Relaxed point defects in BaPtAs2 (Cmcm)

Each is one defect in a periodic cell, named by the atoms that it adds and removes. Nearby atoms may have rearranged, and its site needn't be the most stable one. Unless it was free, the lattice is the bulk crystal's, which may come from another functional.

One Ba vacancy (As24Ba11Pt12), relaxed in r2SCAN:
47
Lattice="0 0 9.2931 -7.0624 -8.5959 0 7.0624 -8.5959 0" pbc="T T T"
As -2.305 -13.032 1.162
As 2.305 -13.032 1.162
Pt 0 -11.913 1.162
As -4.685 -9.269 1.162
As 0 -9.313 1.162
As 4.685 -9.269 1.162
Ba -2.354 -6.815 1.162
Ba 2.354 -6.815 1.162
As 0 -4.316 1.162
Pt -2.405 -3.25 1.162
Pt 2.405 -3.25 1.162
Ba 0 -1.769 3.443
Pt -2.368 -13.993 3.494
Pt 2.368 -13.993 3.494
As 0 -12.963 3.47
Ba -2.334 -10.436 3.478
Ba 2.334 -10.436 3.478
As -4.718 -7.954 3.462
As 4.718 -7.954 3.462
As 0 -7.947 3.483
Pt 0 -5.352 3.482
As -2.362 -4.286 3.48
As 2.362 -4.286 3.48
Ba 0 -15.429 5.808
As -2.352 -12.953 5.808
As 2.352 -12.953 5.808
Pt 0 -11.884 5.808
As -4.67 -9.279 5.808
As 0 -9.296 5.808
As 4.67 -9.279 5.808
Ba -2.34 -6.819 5.808
Ba 2.34 -6.819 5.808
As 0 -4.317 5.808
Pt -2.362 -3.259 5.808
Pt 2.362 -3.259 5.808
Pt -2.368 -13.993 8.122
Pt 2.368 -13.993 8.122
As 0 -12.963 8.146
Ba -2.334 -10.436 8.138
Ba 2.334 -10.436 8.138
As 0 -7.947 8.133
Pt 0 -5.352 8.134
As -2.362 -4.286 8.137
As 2.362 -4.286 8.137
As -4.718 -7.954 8.154
As 4.718 -7.954 8.154
Ba 0 -1.769 8.174
